Relaxed surfaces of PLi3Be2O4F4 (I-4)

Miller indices refer to the conventional cell with roughly a = 6.0 Å, c = 15.0 Å. A slab's termination, or an adsorbate's site, needn't be the most stable one. Unless it was free, the lattice is the bulk crystal's, which may come from another functional.

A (101) slab (8 Be, 16 F, 12 Li, 16 O and 4 P atoms), relaxed in r2SCAN with the first 21 atoms held:
56
Lattice="6.0821 0 0 -3.041 8.1778 0 0 0 24.8981" pbc="T T F"
F 2.913 0.404 10.53
Be 1.59 1.21 10.669
Li 4.617 1.17 10.801
F 1.436 6.094 10.942
F -1.436 5.998 11.181
O 3.217 3.881 11.542
Li 0 7.047 11.462
F -0.258 3.984 12.062
Be -1.607 4.764 12.111
F 1.346 1.397 12.197
Li 1.469 4.707 12.222
F 4.736 1.205 12.676
Li 0 2.393 12.874
F 0.129 7.514 13.197
Li 1.465 0.077 13.529
O 2.75 7.209 13.503
Be 4.492 0.015 13.652
O -1.834 5.18 13.677
O 1.834 4.964 14.217
P 3.041 5.916 14.285
F 0.258 2.983 14.56
F -1.103 3.613 7.395
F 3.294 1.565 7.502
O -0.211 1.312 7.917
Be 4.543 2.254 7.96
Li 0.043 8.038 8.051
O -1.748 7.42 8.188
Li 0.582 3.281 8.346
Li -1.462 5.4 8.283
P 0.087 0.01 8.684
O 1.852 7.294 8.659
F 0.39 5.198 8.808
O 2.895 4.77 9.186
Be 1.664 5.864 9.371
O 4.279 2.69 9.631
O 1.756 2.67 9.948
P 3.05 3.504 10.039
O 0.279 0.455 10.177
Li 4.553 3.529 14.573
O 2.865 2.561 14.851
Be 1.598 3.599 15.039
O 4.299 0.52 15.238
O 1.761 0.419 15.496
P 3.023 1.27 15.649
O 3.335 6.305 15.762
Be -1.662 7.302 16.433
F 1.356 3.793 16.585
Li 1.921 7.434 16.619
F 4.562 3.781 16.665
Li -0.071 4.868 16.774
F -0.319 6.641 16.892
O 3.187 1.61 17.173
Be 4.376 2.56 17.483
Li 1.039 1.627 17.634
F -2.515 7.968 17.572
F -0.584 2.22 18.354

A (100) slab (16 Be, 32 F, 24 Li, 32 O and 8 P atoms), relaxed in r2SCAN:
112
Lattice="6.0821 0 0 0 15.1827 0 0 0 26.5735" pbc="T T F"
F 0.231 8.925 6.618
F 3.172 12.882 6.78
Li 4.751 8.183 7.1
Li 1.489 13.184 7.42
O 2.663 8.516 7.538
Be 1.362 9.342 7.468
O 5.719 12.41 7.545
Be 4.378 13.213 7.559
O 1.148 10.579 8.396
F 4.271 14.438 8.379
Li 2.761 0.659 8.495
O 4.34 6.971 8.508
F 1.594 2.053 8.563
Li 0.288 3.264 8.627
P 3.029 7.67 8.817
P 5.994 11.452 8.76
F 1.57 14.291 8.887
F 4.786 2.464 9.005
O 4.756 10.618 8.997
O 1.883 6.729 9.117
F 0.335 4.791 9.685
Li 4.682 5.588 9.907
O 3.206 8.694 9.974
O 0.295 12.308 9.962
Be 1.609 5.579 10.176
Be 4.57 9.544 10.201
Be 1.437 13.41 10.203
F 3.288 0.855 10.277
Li 1.522 1.695 10.331
F 5.928 8.756 10.285
F 2.864 12.784 10.346
Be 4.575 1.811 10.353
O 2.889 4.563 10.406
Li 1.528 9.603 10.389
Li 4.007 14.269 10.437
O 5.827 0.809 10.66
O 4.319 2.845 11.577
F 1.303 6.254 11.559
Li 0.011 7.529 11.638
F 4.416 10.271 11.559
O 1.229 14.235 11.609
P 3.068 3.741 11.691
F 4.669 6.411 11.713
Li 3.161 11.538 11.662
O 1.823 2.848 11.916
P 0.037 15.159 11.922
F 1.724 10.403 12.044
O 4.881 14.315 12.249
O 3.228 4.657 12.92
F 0.142 8.71 13.05
O 0.337 0.932 13.081
Be 4.479 5.685 13.075
F 3.325 12.54 13.142
Li 4.507 9.501 13.218
Be 1.606 1.944 13.264
Li 1.462 5.531 13.257
Be 1.435 9.535 13.309
Li 1.579 13.122 13.316
Li 4.616 1.91 13.355
F 5.798 4.948 13.432
F 2.899 1.119 13.524
O 2.704 8.524 13.492
Be 4.644 13.276 13.498
O 5.895 12.248 13.654
O 4.242 6.724 14.324
F 1.317 2.812 14.529
P 3.004 7.567 14.652
O 1.218 10.439 14.658
Li 5.962 3.946 14.911
P 6.055 11.332 14.882
F 4.454 14.003 14.86
Li 3.03 15.12 14.936
F 4.707 2.679 15.014
O 1.812 6.644 14.964
O 4.804 10.436 14.996
F 1.739 13.846 15.015
O 3.296 8.401 15.913
Li 5.116 6.678 16.136
Li 1.513 2.012 16.184
F 0.177 5.192 16.227
Li 1.519 9.287 16.242
Be 4.548 9.402 16.22
O 0.152 12.155 16.167
F 3.195 1.165 16.289
F 5.835 8.447 16.296
Be 4.553 1.953 16.372
Be 1.604 5.818 16.371
Be 1.432 13.171 16.397
O 5.917 1.103 16.6
O 2.746 4.717 16.612
Li 4.441 13.18 16.667
F 2.706 12.383 16.889
O 1.158 14.32 17.457
O 4.367 3.026 17.577
F 4.337 10.056 17.568
F 1.471 6.7 17.686
P 0.012 0.078 17.756
P 3.129 3.861 17.813
Li 2.753 10.856 17.946
F 1.447 9.645 18.01
Li 0.28 8.251 18.078
O 4.783 14.563 18.065
O 1.893 2.987 18.177
F 4.853 6.847 18.194
O 0.378 0.925 19.036
O 3.404 4.819 19.028
Be 4.745 5.622 19.015
Be 1.679 1.751 19.105
Li 1.552 5.592 19.153
Li 4.373 0.592 19.473
F 5.951 5.29 19.794
F 2.81 1.334 19.955

A (110) slab (12 Be, 24 F, 18 Li, 24 O and 6 P atoms), relaxed in r2SCAN with the first 33 atoms held:
84
Lattice="8.6014 0 0 -4.3007 7.5914 0 0 0 26.9146" pbc="T T F"
O 1.39 4.682 11.248
O 4.949 0.909 11.331
F 0.925 1.078 11.283
F 5.682 4.971 11.373
F 3.194 6.513 11.465
O -1.059 6.682 11.742
Li 6.448 1.89 12.314
Be 2.138 5.713 12.28
Li 0 0 12.39
P 4.301 0 12.39
Li 2.153 1.89 12.465
Be -2.138 5.713 12.5
O 1.059 6.682 13.038
F -3.194 6.513 13.314
O 3.653 0.909 13.449
F 2.92 4.971 13.406
F 7.677 1.078 13.496
O -1.39 4.682 13.531
F 1.016 2.62 13.771
O 5.442 2.91 13.779
Be 4.411 1.878 14.528
P -2.15 3.796 14.54
Li 2.15 3.796 14.54
Li 0.075 5.701 14.537
Li 4.225 5.701 14.543
Be -0.11 1.878 14.552
F 3.284 2.62 15.309
O -1.141 2.91 15.301
O 5.69 4.682 15.549
O 0.648 0.909 15.631
F 5.225 1.078 15.584
F 1.381 4.971 15.674
F -1.106 6.513 15.766
O 0.528 1.054 7.085
F -1.266 6.601 7.081
F 1.424 4.696 7.179
Li 0.986 2.878 7.435
O 3.028 6.836 7.461
Li 4.322 0.026 7.741
P 8.482 0.089 8.016
Be 2.172 5.643 8.08
Be -2.065 6.14 8.2
O -3.421 6.626 8.648
F 1.053 6.554 8.976
F 3.48 0.882 9.145
F -1.438 5.085 9.089
O 2.908 4.698 9.247
O 7.921 0.856 9.268
F 5.304 2.475 9.459
O 1.029 2.985 9.465
Li 6.166 0.53 9.756
Li 6.404 3.745 10.127
Be 4.089 1.838 10.157
Be 0.096 1.87 10.219
P 2.111 3.797 10.202
Li -0.079 5.669 10.236
Li 4.362 5.72 10.177
O 3.085 2.839 10.927
F -1.061 2.605 11.024
O 3.273 6.657 15.977
Li 2.104 1.912 16.627
Be -2.165 5.705 16.61
Li 6.529 1.811 16.749
Li 0.005 7.588 16.66
P 4.304 7.565 16.66
Be 2.193 5.703 16.78
O -3.217 6.695 17.327
F 1.164 6.599 17.574
O 7.944 0.808 17.769
F 3.48 1.116 17.813
O 2.865 4.676 17.758
F -1.415 5.049 17.855
F 5.498 2.531 18.144
O 1.288 2.748 18.166
Be 4.111 2.221 18.59
Li 0.163 5.669 18.805
Li -1.932 3.664 18.945
P 2.169 3.841 18.874
Be 0.241 1.785 18.974
Li 4.475 6.813 19.116
O 3.355 3.094 19.554
F -0.824 2.581 19.682
F 0.859 0.673 19.814
O 1.356 4.698 19.789

A (112) slab (12 Be, 24 F, 18 Li, 24 O and 6 P atoms), relaxed in r2SCAN with the first 32 atoms held:
84
Lattice="8.6014 0 0 0 8.7249 0 0 0 25.2139" pbc="T T F"
O 1.39 2.516 10.52
O 3.653 6.874 10.575
F 7.677 6.998 10.7
F 5.682 2.706 10.772
F 3.194 4.003 11.612
F 1.016 8.204 11.699
O 5.442 8.452 11.849
Be 2.138 2.905 11.926
O 7.542 4.013 11.936
Be 4.411 7.185 11.992
Be 8.491 7.173 12.013
Be 6.463 2.797 12.118
O 7.212 1.391 12.507
F 2.92 1.705 12.54
O 0.648 5.798 12.474
F 5.225 5.969 12.517
Li 2.15 0.123 12.948
P 6.451 0.123 12.948
P 0 4.485 12.948
Li 4.301 4.485 12.948
F 3.284 7.446 13.038
O 1.059 3.375 13.063
F 5.407 3.091 13.221
O 7.46 7.702 13.173
Li 2.147 6.167 13.814
Li 0.075 1.782 13.885
Li 4.225 1.779 13.89
Li 6.454 6.093 13.945
O 5.69 0.396 14.262
O 7.953 4.754 14.317
F 3.376 4.878 14.442
F 1.381 0.587 14.514
F 1.355 4.988 7.053
Li 0.422 6.448 7.46
F 7.263 6.289 7.739
F 5.27 1.72 8.084
O 1.041 1.86 8.178
O 3.223 6.233 8.207
Be 2.198 4.968 8.292
F 0.811 7.988 8.489
Be 0.25 0.623 8.584
Be 4.407 0.693 8.667
O 2.872 3.548 8.75
Be 6.694 5.342 8.677
O 4.988 7.973 8.785
F 7.363 4.037 8.947
Li 6.574 2.381 9.13
F 7.531 0.794 9.236
P 2.126 2.276 9.179
P 4.277 6.66 9.195
O 3.113 1.111 9.348
O 5.331 5.528 9.34
F 1.19 5.404 9.487
Li 4.347 3.895 10.123
Li 1.674 7.141 10.148
Li 6.509 8.222 10.106
Li 0.113 4.095 10.232
F 7.563 1.821 15.388
F 5.299 6.025 15.434
O 3.307 1.888 15.531
O 1.149 6.389 15.613
Be 2.257 0.704 15.736
Be 6.408 0.804 15.693
Be 0.121 5.129 15.754
Be 4.127 5.054 15.794
O 2.951 8.063 16.206
F 0.934 3.926 16.328
O 4.778 3.719 16.439
F 7.122 8.283 16.39
P 4.225 2.293 16.721
Li 6.32 6.731 16.674
P 2.161 6.837 16.718
O 5.407 1.342 16.791
Li 0.031 2.405 16.792
F 7.546 5.398 16.767
F 1.206 1.017 16.947
O 3.146 5.664 16.957
Li 6.581 3.791 17.3
Li 0.03 8.351 17.379
Li 2.313 3.966 17.617
O 3.373 2.288 17.984
O 1.45 7.255 17.997
Li 2.551 0.468 18.164
F 7.692 2.8 18.173
